Relaxed structures: Al0.125Ga0.875As/Al0.4375Ga0.5625As0.5625P0.4375 on GaAs(001)

Each layer is strained to the substrate's lattice, and an alloy is one quasirandom cell.

A superlattice of the two layers (Al13As38Ga35P10), relaxed in r2SCAN:
96
Lattice="7.9917 0 0 0 7.9917 0 0 0 33.4043" pbc="T T T"
Ga 3.998 4 0.705
Ga 7.991 4.036 0.677
Ga 3.999 7.989 0.745
Al 7.988 7.95 0.707
As 1.992 4.002 2.109
As 6.002 4.002 2.111
As 1.987 7.986 2.131
As 6.006 7.986 2.136
Ga 1.991 2.002 3.531
Al 6.001 2.002 3.527
Ga 1.999 5.99 3.539
Ga 5.993 5.989 3.539
As 3.998 2.002 4.934
As 7.989 2.001 4.949
As 0.001 5.991 4.952
As 3.996 5.99 4.95
Ga 0.002 0 6.361
Ga 3.994 0.003 6.355
Ga 0.002 3.995 6.364
Ga 3.994 3.993 6.359
As 1.999 0 7.772
As 5.992 0.001 7.77
As 2 3.995 7.77
As 5.991 3.994 7.769
Ga 1.998 2 9.181
Ga 5.993 2.001 9.181
Ga 1.998 5.99 9.18
Ga 5.993 5.991 9.18
As 0 1.998 10.595
As 3.995 2.001 10.594
As 0.001 5.992 10.595
As 3.994 5.991 10.593
Ga 0 3.995 12.01
Ga 3.995 3.997 12.011
Ga 3.994 7.99 12
Al 7.991 7.991 12.001
As 1.997 0.003 13.409
As 5.992 0.004 13.405
As 1.999 3.993 13.432
As 5.992 3.991 13.43
Ga 2.005 1.986 14.843
Al 5.985 1.983 14.836
Ga 1.998 6.006 14.829
Ga 5.993 6.006 14.821
As 7.986 1.98 16.24
As 3.999 6.01 16.237
As 7.987 6.009 16.237
As 3.999 1.981 16.263
Ga 3.998 4.009 17.632
Al 7.99 3.995 17.614
Ga -0.001 7.989 17.683
Ga 3.996 7.977 17.698
As 1.99 4.004 19.018
As 6.002 4.003 19.034
P 1.991 7.983 19.014
P 6 7.984 19.017
Ga 5.994 1.941 20.377
Al 1.993 1.951 20.358
Ga 1.96 6.041 20.39
Ga 6.035 6.051 20.407
As 0.009 1.978 21.78
As 3.985 1.974 21.775
P 0.01 6.019 21.76
As 3.989 6.017 21.774
Al 0.005 4.053 23.102
Ga 3.995 3.998 23.158
Al 0.043 7.939 23.159
Ga 3.951 7.988 23.212
As 6.014 4.009 24.547
P 1.98 7.976 24.549
As 6.009 7.979 24.543
As 1.979 4.011 24.552
Al 1.949 1.946 25.894
Al 6.043 1.987 25.935
Al 1.997 6.045 25.938
Ga 5.993 6.005 25.973
P 0.011 1.974 27.274
As 3.987 1.977 27.271
P 0.008 6.017 27.271
P 3.989 6.017 27.27
Al 0.011 4.001 28.545
Ga 3.988 4.052 28.598
Ga 7.991 7.985 28.636
Ga 3.999 7.94 28.675
As 1.981 4.014 29.984
As 6.012 4.012 29.964
P 1.985 7.975 29.981
P 6.008 7.975 29.98
Al 1.996 1.952 31.311
Ga 5.994 1.953 31.311
Ga 1.943 6.043 31.368
Ga 6.049 6.038 31.363
As 0.001 1.981 32.722
As 3.995 1.98 32.72
P -0.001 6.011 32.74
As 3.997 6.012 32.721
